Relaxed structures: I41/amd Sn(100) on Fd-3m Ti2C(100)

2 cells of Sn(100) on 1 of Ti2C(100), with [001] along [011]; the film is strained by +4.3% and −4.4% in the plane and +0.1% along its normal. The learned potential PET-MAD placed the film on the substrate, for up to three pairs of terminations. DFT then relaxed up to 6 Å on each side of the interface, with the rest of the substrate held and the rest of the film rigid, and the same atoms of each slab alone.

The interface (C12Sn16Ti24), relaxed in r2SCAN+rVV10:
52
Lattice="6.0895 0 0 0 6.0895 0 0 0 35.84" pbc="T T F"
C 1.515 0 7.076
C 4.572 6.088 7.078
Ti 3.043 1.426 7.229
Ti 3.044 4.661 7.227
Ti 6.089 1.419 7.308
Ti 0.002 4.67 7.3
Ti 4.506 0 9.288
C 3.044 1.513 9.288
Ti 1.597 3.045 9.298
Ti 4.488 3.047 9.297
C 3.044 4.576 9.287
Ti 1.582 6.088 9.289
Ti 0 1.595 11.447
Ti 3.044 1.598 11.375
C 1.52 3.044 11.401
C 4.57 3.044 11.399
Ti 0.001 4.496 11.446
Ti 3.045 4.496 11.377
C -0.001 1.517 13.543
Ti 1.44 3.045 13.495
Ti 4.648 3.045 13.495
C 0 4.573 13.543
Ti 1.448 0 13.599
Ti 4.641 0 13.598
Ti 6.089 1.461 15.64
Ti 6.089 4.628 15.639
C 1.517 -0.001 15.711
Ti 3.044 1.439 15.681
Ti 3.044 4.649 15.68
C 4.571 6.089 15.711
C 3.044 1.556 17.766
C 3.044 4.531 17.766
Ti 1.626 6.088 17.811
Ti 4.461 6.088 17.811
Ti 1.617 3.045 17.927
Ti 4.47 3.042 17.927
Sn 6.075 1.507 19.858
Sn 0.011 4.579 19.858
Sn 3.028 1.51 20.162
Sn 3.058 4.575 20.163
Sn 6.064 1.522 22.845
Sn 0.013 4.571 22.845
Sn 3.024 1.52 23.215
Sn 3.054 4.559 23.216
Sn 1.656 1.516 26.009
Sn 4.7 1.516 26.009
Sn 1.387 4.553 26.012
Sn 4.432 4.553 26.012
Sn 2.967 1.524 28.798
Sn 6.012 1.524 28.798
Sn 0.043 4.573 28.802
Sn 3.088 4.573 28.802

The strained slab of I41/amd Sn(100) alone (Sn16), relaxed in r2SCAN+rVV10:
16
Lattice="6.0895 0 0 0 6.0895 0 0 0 21.6" pbc="T T F"
Sn 1.508 1.516 6.569
Sn 4.552 1.516 6.569
Sn 1.497 4.561 6.569
Sn 4.541 4.561 6.569
Sn 2.976 1.508 9.318
Sn 6.021 1.508 9.317
Sn 0.023 4.552 9.318
Sn 3.068 4.552 9.319
Sn 1.648 1.507 12.294
Sn 4.692 1.507 12.294
Sn 1.379 4.545 12.298
Sn 4.424 4.545 12.298
Sn 2.959 1.516 15.083
Sn 6.004 1.516 15.083
Sn 0.035 4.564 15.088
Sn 3.08 4.564 15.088
